Relaxed structures from a DFT study of an adatom of Se on free-standing monolayer InSe

They can include metastable forms and reference structures, such as a clean host or a free molecule. Learned potentials proposed many of the starting structures, and made any amorphous part.

A slab (In72Se73, charge +1, net moment 1 μB), relaxed in HSE06:
145
Lattice="24.2335 0 0 -12.1167 20.9868 0 0 0 21" pbc="T T F"
Se 8.069 2.341 7.341
Se 12.103 2.335 7.322
Se 16.138 2.337 7.313
Se 20.171 2.346 7.309
Se -2.019 5.842 7.326
Se 10.087 5.835 7.341
Se 14.12 5.839 7.319
Se 18.162 5.843 7.313
Se -4.031 9.332 7.312
Se 0.014 9.315 7.343
Se 12.107 9.334 7.341
Se 16.146 9.338 7.322
Se -6.04 12.82 7.311
Se -2.001 12.815 7.329
Se 2.039 12.815 7.338
Se 14.124 12.829 7.341
Se -4.016 16.31 7.326
Se 0.018 16.312 7.329
Se 4.057 16.317 7.343
Se -2.005 19.808 7.31
Se 2.02 19.813 7.312
Se 6.049 19.815 7.327
Se -0.009 2.329 7.414
Se 4.036 2.311 7.407
Se 2.024 5.815 7.365
Se 6.055 5.814 7.372
Se 4.05 9.316 7.354
Se 8.081 9.326 7.359
Se 6.074 12.822 7.354
Se 10.109 12.836 7.372
Se -8.065 16.321 7.38
Se 8.093 16.326 7.365
Se 12.133 16.336 7.406
Se -10.1 19.822 7.422
Se -6.05 19.812 7.38
Se 10.096 19.831 7.413
In -0.004 0.002 8.628
In 8.125 0.009 8.572
In 12.127 0 8.568
In 16.139 0.007 8.569
In 20.144 0.033 8.581
In 2.023 3.51 8.639
In 6.073 3.495 8.634
In 10.099 3.505 8.591
In 14.122 3.508 8.571
In 18.145 3.516 8.567
In 22.16 3.526 8.58
In -0.002 6.993 8.604
In 4.042 6.995 8.62
In 8.079 6.996 8.613
In 12.11 7 8.59
In 16.139 7.003 8.571
In 20.18 7.007 8.569
In -6.054 10.485 8.568
In -2.012 10.484 8.583
In 2.03 10.488 8.601
In 6.063 10.491 8.612
In 10.098 10.492 8.613
In 14.131 10.488 8.591
In 16.172 13.947 8.573
In -4.019 13.974 8.58
In 0.018 13.981 8.586
In 4.049 13.985 8.601
In 8.08 13.988 8.62
In 12.126 13.98 8.633
In -10.072 17.479 8.623
In -6.012 17.462 8.602
In -1.994 17.481 8.58
In 2.032 17.488 8.583
In 6.06 17.492 8.604
In 10.089 17.481 8.637
In -8.057 20.97 8.624
In 4.24 -0.001 11.425
In 8.2 0.016 11.365
In 12.142 0.003 11.368
In 16.115 0.013 11.369
In 20.045 0.061 11.375
In 23.984 0.146 11.418
In 2.013 3.513 11.43
In 6.071 3.49 11.437
In 10.102 3.509 11.392
In 14.116 3.513 11.371
In 18.119 3.53 11.368
In 22.085 3.599 11.375
In -0.007 6.996 11.405
In 4.04 6.997 11.419
In 8.078 6.994 11.413
In 12.109 7 11.39
In 16.132 7.006 11.371
In 20.163 7.026 11.368
In -2.01 10.481 11.382
In 2.03 10.489 11.4
In 6.062 10.491 11.411
In 10.099 10.493 11.413
In 14.129 10.483 11.392
In 18.185 10.471 11.368
In 16.204 13.879 11.365
In -4.005 13.958 11.381
In 0.023 13.978 11.385
In 4.049 13.985 11.4
In 8.078 13.99 11.419
In 12.129 13.982 11.436
In 14.235 17.311 11.424
In -5.96 17.433 11.393
In -1.974 17.477 11.381
In 2.036 17.487 11.383
In 6.054 17.495 11.405
In 10.08 17.489 11.429
Se 12.115 2.328 12.632
Se 16.126 2.341 12.627
Se 14.128 5.834 12.638
Se 18.152 5.851 12.626
Se -4.038 9.334 12.641
Se 0.006 9.325 12.65
Se 16.158 9.331 12.632
Se -6.015 12.783 12.648
Se -1.992 12.807 12.64
Se 0.029 16.309 12.64
Se -1.961 19.805 12.648
Se 2.015 19.818 12.642
Se 4.022 2.294 12.692
Se 8.098 2.318 12.663
Se 20.125 2.372 12.653
Se -0.113 2.476 12.651
Se 2.015 5.833 12.678
Se 6.056 5.82 12.675
Se 10.1 5.829 12.658
Se -2.063 5.886 12.657
Se 4.044 9.325 12.668
Se 8.08 9.326 12.667
Se 12.119 9.325 12.658
Se 2.033 12.818 12.654
Se 6.063 12.823 12.668
Se 10.104 12.831 12.675
Se 14.159 12.815 12.662
Se -7.957 16.198 12.653
Se -3.969 16.283 12.656
Se 4.045 16.32 12.65
Se 8.073 16.326 12.677
Se 12.139 16.354 12.693
Se -5.888 19.78 12.653
Se 5.99 19.831 12.658
Se 9.92 19.847 12.652
Se -9.209 19.308 13.195
Se -11.134 20.428 13.691

A slab (In72Se73), relaxed in HSE06:
145
Lattice="24.2335 0 0 -12.1167 20.9868 0 0 0 21" pbc="T T F"
Se 8.077 2.306 7.228
Se 12.116 2.313 7.214
Se 16.161 2.313 7.215
Se 20.2 2.306 7.229
Se -2.011 5.847 7.177
Se 2.022 5.845 7.212
Se 6.054 5.847 7.177
Se 10.094 5.809 7.185
Se 14.138 5.805 7.181
Se 18.183 5.809 7.185
Se -4.03 9.337 7.176
Se 8.073 9.337 7.176
Se 12.115 9.311 7.178
Se 16.161 9.311 7.178
Se 0.003 9.352 7.202
Se 4.04 9.352 7.202
Se -6.052 12.833 7.205
Se 10.095 12.833 7.205
Se 14.138 12.808 7.196
Se -2.029 12.854 7.229
Se 2.022 12.854 7.219
Se 6.072 12.854 7.229
Se -0.01 16.343 7.243
Se 4.054 16.343 7.243
Se 2.022 19.822 7.242
Se 0.009 2.323 7.296
Se 4.034 2.323 7.295
Se -4.074 16.345 7.283
Se 8.117 16.345 7.283
Se -6.098 19.822 7.341
Se -2.044 19.822 7.267
Se 6.087 19.822 7.268
Se 10.142 19.822 7.341
Se -8.142 16.354 7.441
Se 12.185 16.354 7.441
Se -10.095 19.791 7.466
In -4.04 7.004 8.427
In 8.083 7.004 8.427
In 12.119 6.977 8.43
In 16.158 6.977 8.43
In 10.1 10.484 8.433
In 14.138 10.468 8.437
In 18.177 10.485 8.433
In 8.067 0.003 8.541
In 20.21 0.003 8.542
In -2.042 3.534 8.457
In 2.022 3.54 8.511
In 6.085 3.534 8.457
In 10.099 3.488 8.462
In 14.138 3.484 8.457
In 18.177 3.488 8.463
In -0.004 7.018 8.453
In 4.047 7.018 8.453
In -2.026 10.507 8.454
In 2.022 10.516 8.46
In 6.069 10.507 8.454
In 12.127 13.927 8.5
In 16.15 13.927 8.5
In -4.054 13.995 8.501
In -0.001 14.006 8.484
In 4.044 14.006 8.484
In 8.098 13.995 8.502
In -2.029 17.491 8.518
In 2.022 17.493 8.495
In 6.072 17.491 8.518
In -0.003 20.983 8.494
In 4.047 20.982 8.494
In -0.002 0.035 8.626
In 4.046 0.034 8.625
In -6.06 17.494 8.604
In 10.104 17.494 8.604
In -10.095 17.512 8.817
In -2.087 3.612 11.245
In 6.13 3.612 11.245
In -4.053 7.02 11.225
In 8.097 7.02 11.225
In 12.121 6.966 11.228
In 16.156 6.966 11.228
In 10.087 10.448 11.231
In 14.138 10.433 11.237
In 18.19 10.448 11.231
In 8.053 0 11.344
In 20.224 0 11.345
In 10.105 3.49 11.262
In 14.138 3.483 11.256
In 18.172 3.49 11.262
In 2.021 3.611 11.303
In -0.013 7.045 11.254
In 4.056 7.045 11.254
In -2.026 10.508 11.253
In 2.022 10.523 11.258
In 6.069 10.508 11.253
In 12.087 13.823 11.282
In 16.19 13.824 11.282
In -4.048 13.98 11.304
In 0.002 14.004 11.282
In 4.041 14.004 11.282
In 8.091 13.98 11.304
In -2.023 17.486 11.316
In 2.022 17.492 11.294
In 6.066 17.486 11.317
In -0.004 20.983 11.293
In 4.048 20.983 11.294
In -0.076 0.171 11.425
In 4.12 0.17 11.424
In -6.07 17.459 11.396
In 10.114 17.459 11.397
In 14.138 17.297 11.641
Se 12.121 2.336 12.528
Se 16.156 2.336 12.528
Se 8.079 2.365 12.539
Se 20.197 2.365 12.539
Se 10.096 5.83 12.491
Se 14.138 5.817 12.496
Se 18.18 5.83 12.491
Se -2.045 5.915 12.519
Se 2.022 5.937 12.533
Se 6.089 5.915 12.519
Se -4.032 9.321 12.506
Se 8.075 9.321 12.506
Se 12.11 9.286 12.486
Se 16.167 9.286 12.486
Se -0.001 9.367 12.51
Se 4.044 9.367 12.51
Se 14.138 12.72 12.544
Se -2.01 12.824 12.53
Se 2.022 12.839 12.532
Se 6.054 12.824 12.53
Se 2.022 19.824 12.545
Se -0.075 2.565 12.555
Se 4.118 2.564 12.555
Se -6.014 12.722 12.551
Se 10.057 12.722 12.551
Se -7.958 16.067 12.614
Se 12.001 16.066 12.614
Se -4.013 16.3 12.591
Se 0.008 16.325 12.553
Se 4.035 16.325 12.553
Se 8.057 16.3 12.592
Se -6.076 19.82 12.645
Se -2.021 19.824 12.565
Se 6.065 19.824 12.565
Se 10.12 19.82 12.645
Se -10.095 20.862 13.042
Se -10.097 18.682 13.824

A slab (In72Se73), relaxed in HSE06:
145
Lattice="24.2335 0 0 -12.1167 20.9868 0 0 0 21" pbc="T T F"
Se 0.001 2.349 6.817
Se 4.036 2.33 6.84
Se 8.078 2.332 6.831
Se 12.117 2.332 6.831
Se 16.158 2.33 6.84
Se 20.194 2.349 6.818
Se -2.02 5.825 6.846
Se 2.02 5.833 6.833
Se 6.058 5.83 6.831
Se 10.097 5.83 6.83
Se 14.137 5.83 6.832
Se 18.175 5.833 6.834
Se -4.038 9.327 6.835
Se -0.001 9.327 6.835
Se 4.038 9.328 6.833
Se 8.078 9.327 6.831
Se 12.117 9.327 6.831
Se 16.157 9.328 6.833
Se -6.058 12.826 6.835
Se -2.019 12.825 6.835
Se 2.019 12.826 6.835
Se 6.056 12.823 6.833
Se 10.097 12.828 6.84
Se 14.139 12.823 6.833
Se -8.081 16.325 6.846
Se -4.039 16.322 6.835
Se 0 16.323 6.835
Se 4.043 16.325 6.846
Se 8.062 16.313 6.815
Se 12.134 16.313 6.815
Se -10.081 19.812 6.817
Se -6.055 19.82 6.833
Se -2.019 19.82 6.833
Se 2.016 19.82 6.833
Se 6.043 19.813 6.818
Se 10.098 19.821 6.877
In 0.034 0.019 8.061
In 8.08 0.001 8.086
In 12.115 0.001 8.087
In 20.162 0.018 8.062
In 2.019 3.504 8.091
In 6.06 3.499 8.086
In 10.097 3.498 8.085
In 14.135 3.499 8.087
In 18.175 3.504 8.091
In 22.215 3.491 8.097
In -4.041 6.997 8.092
In 0.002 6.997 8.091
In 4.041 6.997 8.087
In 8.078 6.995 8.085
In 12.116 6.995 8.085
In 16.154 6.997 8.087
In -6.058 10.494 8.089
In -2.019 10.494 8.089
In 2.019 10.493 8.088
In 6.058 10.491 8.086
In 10.097 10.491 8.086
In 14.137 10.491 8.087
In -8.077 13.989 8.091
In -4.038 13.991 8.089
In 0 13.991 8.089
In 4.038 13.988 8.091
In 8.072 13.988 8.09
In 12.122 13.988 8.09
In 10.098 17.449 8.056
In -6.056 17.49 8.091
In -2.019 17.489 8.088
In 2.017 17.49 8.091
In 6.064 17.492 8.096
In 14.131 17.492 8.097
In -8.072 20.983 8.091
In 4.034 20.983 8.092
In 8.081 0.001 10.885
In 12.114 0.001 10.886
In 0.128 0.074 10.859
In 20.067 0.073 10.86
In 2.018 3.508 10.893
In 6.06 3.499 10.885
In 10.097 3.499 10.884
In 14.135 3.499 10.885
In 18.176 3.508 10.893
In 22.215 3.483 10.901
In -4.04 6.997 10.89
In 0.001 6.997 10.89
In 4.042 6.998 10.886
In 8.078 6.995 10.884
In 12.116 6.995 10.884
In 16.153 6.998 10.886
In -6.058 10.494 10.888
In -2.02 10.494 10.888
In 2.019 10.494 10.888
In 6.058 10.49 10.885
In 10.097 10.492 10.885
In 14.136 10.49 10.886
In -8.077 13.99 10.89
In -4.038 13.991 10.888
In -0.001 13.991 10.888
In 4.038 13.99 10.889
In 8.069 13.988 10.892
In 12.126 13.988 10.892
In 10.096 17.341 10.854
In -6.058 17.49 10.889
In -2.02 17.489 10.888
In 2.018 17.489 10.89
In 6.071 17.496 10.9
In 14.122 17.496 10.901
In -8.071 20.98 10.892
In 4.031 20.981 10.893
Se 10.098 19.819 11.907
Se 4.04 2.332 12.135
Se 8.079 2.333 12.139
Se 12.116 2.333 12.139
Se 16.154 2.332 12.136
Se -2.019 5.825 12.137
Se 2.023 5.837 12.144
Se 6.06 5.83 12.139
Se 10.097 5.83 12.138
Se 14.135 5.83 12.139
Se 18.171 5.837 12.145
Se -4.038 9.329 12.143
Se -0.001 9.328 12.142
Se 4.039 9.328 12.141
Se 8.078 9.326 12.139
Se 12.116 9.326 12.139
Se 16.155 9.328 12.141
Se -6.057 12.825 12.142
Se -2.02 12.825 12.142
Se 2.018 12.825 12.142
Se 6.054 12.819 12.144
Se 10.097 12.824 12.135
Se 14.14 12.819 12.144
Se -8.082 16.326 12.137
Se -4.039 16.322 12.142
Se -0.001 16.322 12.142
Se 4.043 16.325 12.137
Se -6.05 19.821 12.144
Se -2.02 19.821 12.141
Se 2.011 19.82 12.144
Se 0.01 2.347 12.174
Se 20.185 2.348 12.174
Se 8.07 16.308 12.173
Se 12.123 16.308 12.173
Se -10.08 19.821 12.174
Se 6.04 19.821 12.174
Se 10.102 19.809 14.185

A slab (In72Se73, charge +2), relaxed in HSE06:
145
Lattice="24.2335 0 0 -12.1167 20.9868 0 0 0 21" pbc="T T F"
Se 0 2.324 6.915
Se 4.044 2.331 6.894
Se 8.064 2.331 6.924
Se 16.169 2.331 6.928
Se 20.19 2.331 6.894
Se -2.029 5.819 6.935
Se 2.03 5.819 6.936
Se 6.063 5.829 6.893
Se 10.092 5.844 6.929
Se 14.142 5.845 6.931
Se 18.171 5.83 6.893
Se -4.053 9.326 6.93
Se 4.054 9.326 6.933
Se 8.082 9.329 6.903
Se 12.117 9.337 6.914
Se 16.153 9.33 6.901
Se -6.061 12.826 6.912
Se -2.023 12.836 6.924
Se 2.024 12.836 6.926
Se 6.063 12.827 6.916
Se 10.078 12.813 6.902
Se 14.155 12.813 6.902
Se -8.048 16.31 6.872
Se -4.036 16.32 6.893
Se 0 16.322 6.891
Se 4.036 16.32 6.895
Se 8.049 16.31 6.872
Se 12.115 16.337 6.936
Se -10.09 19.848 6.869
Se -6.064 19.815 6.908
Se -2.028 19.807 6.93
Se 2.028 19.807 6.932
Se 6.065 19.815 6.91
Se 10.09 19.848 6.868
Se 12.116 2.333 6.981
Se 0 9.329 6.977
In 12.117 13.969 8.083
In -10.048 17.516 8.078
In 10.046 17.517 8.082
In 12.116 20.974 8.149
In 4.042 0.009 8.158
In 20.193 0.009 8.158
In 2.029 3.473 8.164
In 6.041 3.509 8.165
In 10.068 3.514 8.162
In 14.163 3.515 8.161
In 18.194 3.511 8.165
In 22.206 3.474 8.164
In 0.001 6.969 8.162
In 4.061 6.987 8.168
In 8.059 7.007 8.169
In 12.116 7.012 8.168
In 16.175 7.008 8.168
In 20.174 6.988 8.167
In -2.045 10.51 8.164
In 2.045 10.51 8.164
In 6.08 10.5 8.171
In 10.092 10.481 8.172
In 14.142 10.481 8.171
In 18.156 10.5 8.169
In -8.07 13.998 8.161
In -4.05 14.003 8.166
In -0.001 14.007 8.167
In 4.05 14.003 8.168
In 8.073 14 8.163
In -6.044 17.483 8.156
In -2.018 17.462 8.164
In 2.017 17.461 8.165
In 6.046 17.482 8.158
In -4.054 20.981 8.161
In -0.001 20.956 8.159
In 4.054 20.979 8.162
In 12.119 13.751 10.894
In -9.872 17.596 10.872
In 9.875 17.597 10.875
In 4.051 0.021 10.963
In 20.184 0.022 10.964
In 2.026 3.47 10.965
In 6.043 3.51 10.965
In 10.068 3.513 10.971
In 14.163 3.514 10.971
In 18.193 3.511 10.965
In 22.209 3.471 10.965
In 0.001 6.968 10.972
In 4.059 6.985 10.97
In 8.057 7.002 10.969
In 12.116 7.007 10.971
In 16.177 7.004 10.968
In 20.175 6.987 10.969
In -2.045 10.51 10.972
In 2.045 10.509 10.973
In 6.078 10.5 10.971
In 10.083 10.464 10.976
In 14.152 10.463 10.975
In 18.158 10.5 10.969
In -8.075 13.996 10.962
In -4.051 14.001 10.966
In 0 14.007 10.968
In 4.052 14.001 10.968
In 8.079 13.997 10.965
In -6.025 17.482 10.963
In -2.015 17.462 10.964
In 2.014 17.462 10.964
In 6.027 17.482 10.964
In -4.051 20.981 10.965
In -0.001 20.956 10.97
In 4.052 20.98 10.966
In 12.117 20.965 10.951
Se 12.117 16.357 11.859
Se 0 2.306 12.208
Se 4.044 2.331 12.237
Se 8.064 2.329 12.207
Se 12.116 2.332 12.151
Se 16.17 2.33 12.203
Se 20.191 2.332 12.237
Se -2.028 5.814 12.198
Se 2.028 5.814 12.199
Se 6.061 5.825 12.244
Se 10.091 5.841 12.208
Se 14.143 5.841 12.206
Se 18.173 5.826 12.243
Se -4.051 9.325 12.208
Se 0 9.327 12.159
Se 4.052 9.325 12.207
Se 8.074 9.321 12.245
Se 12.118 9.33 12.232
Se 16.161 9.322 12.244
Se -6.067 12.831 12.222
Se -2.024 12.836 12.211
Se 2.024 12.836 12.211
Se 6.069 12.831 12.223
Se 10.087 12.809 12.239
Se 14.15 12.808 12.239
Se -8.051 16.322 12.242
Se -4.032 16.32 12.238
Se -0.001 16.323 12.242
Se 4.032 16.321 12.239
Se 8.052 16.323 12.244
Se -10.086 19.826 12.229
Se -6.063 19.814 12.216
Se -2.028 19.807 12.199
Se 2.027 19.807 12.198
Se 6.064 19.815 12.216
Se 10.086 19.828 12.23
Se 12.135 16.306 14.132

A slab (In72Se73, charge -1, net moment 1 μB), relaxed in r2SCAN+rVV10:
145
Lattice="24.0428 0 0 -12.0214 20.8217 0 0 0 21" pbc="T T F"
Se 8.003 2.274 7.13
Se 12.015 2.291 7.126
Se 16.031 2.293 7.132
Se 20.036 2.284 7.143
Se -1.999 5.794 7.098
Se 1.995 5.792 7.114
Se 5.994 5.778 7.088
Se 10.005 5.753 7.099
Se 14.021 5.756 7.094
Se 18.035 5.761 7.103
Se 8 9.239 7.085
Se 12.016 9.232 7.084
Se 16.034 9.234 7.082
Se -4.003 9.264 7.088
Se 0.001 9.267 7.118
Se 4.005 9.267 7.108
Se -6.007 12.734 7.116
Se -2.005 12.743 7.132
Se 2.009 12.745 7.127
Se 6.021 12.744 7.131
Se 9.996 12.707 7.081
Se 14.04 12.706 7.078
Se 0.003 16.208 7.148
Se 3.977 2.291 7.189
Se -4.025 16.208 7.176
Se 4.028 16.213 7.152
Se 8.048 16.22 7.177
Se 12.037 16.2 7.245
Se -6.054 19.648 7.227
Se -2.024 19.662 7.177
Se 2.015 19.664 7.153
Se 6.055 19.669 7.186
Se 0.004 2.262 7.276
Se -8.045 16.228 7.265
Se 10.107 19.693 7.326
Se -10.027 19.622 7.355
In 10 3.444 8.392
In 6.004 3.468 8.384
In 14.02 3.453 8.391
In 18.037 3.456 8.401
In 22.013 3.494 8.404
In -4.01 6.95 8.362
In -0.002 6.948 8.393
In 4.006 6.945 8.38
In 8 6.926 8.363
In 12.013 6.919 8.361
In 16.024 6.925 8.363
In -2.01 10.419 8.385
In 2.007 10.424 8.39
In 6.018 10.415 8.378
In 10.009 10.396 8.355
In 14.025 10.397 8.354
In 18.026 10.41 8.364
In 12.02 13.824 8.371
In -4.017 13.885 8.421
In 0.002 13.89 8.411
In 4.017 13.891 8.41
In 8.039 13.886 8.412
In 16.016 13.863 8.41
In -2.009 17.345 8.441
In 2.013 17.351 8.425
In -0.003 20.811 8.424
In 4.026 20.812 8.43
In 20.066 0.007 8.498
In 2.01 3.506 8.453
In -6.016 17.347 8.514
In 10.039 17.34 8.527
In 6.036 17.351 8.451
In -4.044 20.805 8.462
In 4.001 0.008 8.598
In 14.005 17.316 8.7
In -11.942 20.818 8.681
In 7.999 6.923 11.147
In 12.01 6.912 11.144
In 16.018 6.922 11.146
In -4.036 6.988 11.145
In 10 10.37 11.139
In 14.025 10.375 11.138
In 18.024 10.405 11.148
In 12.009 13.757 11.139
In 9.996 3.442 11.177
In 2.016 3.548 11.229
In 6.003 3.478 11.158
In 14.015 3.453 11.175
In 18.027 3.461 11.187
In 21.949 3.601 11.17
In -0.006 6.969 11.181
In 4.015 6.966 11.167
In -2.011 10.422 11.17
In 2.01 10.43 11.174
In 6.023 10.419 11.163
In 16.024 13.828 11.186
In -4.013 13.872 11.208
In 0.006 13.889 11.196
In 4.021 13.891 11.195
In 8.045 13.881 11.202
In -1.995 17.344 11.224
In 2.021 17.35 11.209
In 6.046 17.35 11.235
In -4.073 20.8 11.25
In -0.007 20.809 11.208
In 4.03 20.812 11.215
In 20.103 0.004 11.282
In -5.998 17.317 11.3
In 10.09 17.327 11.307
In -8.21 20.592 11.416
In 0.062 0.167 11.502
In -9.913 17.52 11.551
Se 4.025 2.35 12.42
Se 6.007 5.797 12.441
Se 10.006 5.771 12.425
Se 14.017 5.773 12.432
Se 18.026 5.793 12.428
Se 8.006 9.225 12.431
Se 12.014 9.221 12.409
Se 16.028 9.225 12.419
Se -4.021 9.276 12.442
Se 0 9.286 12.445
Se 4.018 9.28 12.442
Se 14.024 12.647 12.448
Se 12.014 15.984 12.445
Se 7.994 2.323 12.472
Se 12.013 2.312 12.462
Se 16.019 2.317 12.467
Se 20.027 2.356 12.499
Se -0.1 2.609 12.509
Se -2.051 5.894 12.464
Se 2.011 5.874 12.479
Se 10 12.638 12.455
Se -6.001 12.675 12.462
Se -1.992 12.719 12.463
Se 2.014 12.733 12.463
Se 6.022 12.721 12.452
Se -3.955 16.158 12.52
Se 0.024 16.192 12.486
Se 4.021 16.194 12.486
Se 8.024 16.174 12.517
Se -2.009 19.663 12.487
Se 2.012 19.665 12.481
Se 6.031 19.669 12.507
Se -7.918 16.045 12.554
Se -6.009 19.622 12.594
Se 10.062 19.661 12.593
Se -10.085 20.735 13.397
Se -10.532 18.515 13.922

A slab (In72Se73, charge -1, net moment 1 μB), relaxed in r2SCAN+rVV10:
145
Lattice="24.0428 0 0 -12.0214 20.8217 0 0 0 21" pbc="T T F"
Se 0.001 2.305 6.311
Se 4.007 2.304 6.314
Se 8.015 2.301 6.308
Se 12.021 2.309 6.303
Se 16.028 2.309 6.302
Se 20.035 2.302 6.306
Se -2.003 5.782 6.294
Se 2.004 5.782 6.299
Se 6.011 5.781 6.295
Se 10.019 5.779 6.302
Se 14.025 5.779 6.301
Se 18.031 5.779 6.301
Se -4.008 9.254 6.296
Se -0.001 9.254 6.301
Se 4.009 9.254 6.301
Se 8.016 9.254 6.295
Se 12.028 9.252 6.302
Se 16.023 9.252 6.302
Se -6.017 12.728 6.313
Se -2.006 12.726 6.303
Se 2.004 12.726 6.303
Se 6.014 12.726 6.301
Se 10.026 12.728 6.312
Se 14.025 12.727 6.314
Se -4.021 16.2 6.326
Se -0.003 16.195 6.302
Se 4.011 16.195 6.301
Se 8.029 16.199 6.322
Se -6.017 19.655 6.328
Se -2.011 19.666 6.311
Se 2.003 19.664 6.307
Se 6.018 19.666 6.308
Se 10.024 19.655 6.322
Se -8.112 16.249 6.369
Se 12.122 16.25 6.371
Se -10.017 19.551 6.375
In -1.999 3.463 7.572
In 2.004 3.462 7.579
In 6.007 3.463 7.574
In 10.013 3.463 7.578
In 14.025 3.466 7.577
In 18.037 3.463 7.576
In -4.004 6.941 7.569
In 0 6.935 7.572
In 4.008 6.936 7.572
In 8.012 6.941 7.57
In 12.022 6.942 7.575
In 16.028 6.942 7.574
In -6.015 10.416 7.573
In -2.008 10.412 7.574
In 2.004 10.41 7.574
In 6.016 10.413 7.574
In 10.024 10.417 7.572
In 14.025 10.429 7.583
In -4.016 13.883 7.585
In -0.004 13.882 7.577
In 4.013 13.882 7.576
In 8.024 13.883 7.582
In -8.024 13.951 7.557
In 12.032 13.951 7.558
In -6.086 17.317 7.576
In -2.014 17.349 7.582
In 2.004 17.346 7.576
In 6.022 17.349 7.579
In 10.093 17.318 7.572
In -11.964 20.779 7.558
In -8.073 20.779 7.563
In -4.027 20.807 7.594
In -0.006 20.816 7.581
In 4.013 20.816 7.579
In 8.035 20.807 7.59
In -10.015 17.348 8.245
In 12.049 13.888 10.345
In 16.003 13.887 10.344
In 12.008 20.809 10.345
In -2.007 3.478 10.353
In 2.004 3.464 10.363
In 6.014 3.478 10.356
In 10.015 3.464 10.362
In 14.025 3.466 10.36
In 18.035 3.465 10.36
In -4.005 6.943 10.354
In 0 6.938 10.358
In 4.008 6.938 10.358
In 8.014 6.943 10.354
In 12.022 6.94 10.359
In 16.028 6.94 10.358
In -6.009 10.406 10.354
In -2.007 10.413 10.36
In 2.004 10.411 10.358
In 6.015 10.413 10.359
In 10.018 10.407 10.353
In 14.026 10.415 10.367
In -4.017 13.883 10.369
In -0.004 13.881 10.363
In 4.012 13.881 10.362
In 8.026 13.884 10.366
In -2.004 17.347 10.364
In 2.004 17.345 10.36
In 6.012 17.348 10.36
In -6.045 17.36 10.367
In 10.052 17.362 10.363
In -8.002 20.809 10.35
In -4.021 20.81 10.379
In -0.005 20.817 10.365
In 4.012 20.817 10.363
In 8.027 20.812 10.374
Se -0.017 2.329 11.623
Se 4.024 2.329 11.625
Se 8.014 2.315 11.64
Se 12.023 2.312 11.637
Se 16.028 2.312 11.636
Se 20.036 2.315 11.637
Se -2.007 5.792 11.634
Se 2.004 5.788 11.633
Se 6.015 5.792 11.635
Se 10.017 5.782 11.63
Se 14.025 5.779 11.634
Se 18.034 5.782 11.629
Se -4.005 9.249 11.634
Se 8.014 9.249 11.633
Se 12.02 9.247 11.635
Se 16.031 9.247 11.636
Se 0 9.254 11.63
Se 4.008 9.255 11.63
Se -6.016 12.705 11.623
Se -2.003 12.722 11.638
Se 2.004 12.723 11.633
Se 6.012 12.722 11.636
Se 10.024 12.706 11.622
Se -4 16.2 11.63
Se 0.005 16.192 11.639
Se 4.004 16.193 11.638
Se 8.008 16.201 11.627
Se -2.002 19.662 11.645
Se 2.004 19.661 11.634
Se 6.009 19.662 11.641
Se 14.026 12.715 11.655
Se -6.016 19.663 11.67
Se 10.022 19.665 11.666
Se 11.799 16.043 11.847
Se -10.021 19.962 11.821
Se -7.79 16.038 11.85
In -10.015 17.37 12.183
Se -10.002 17.784 14.706
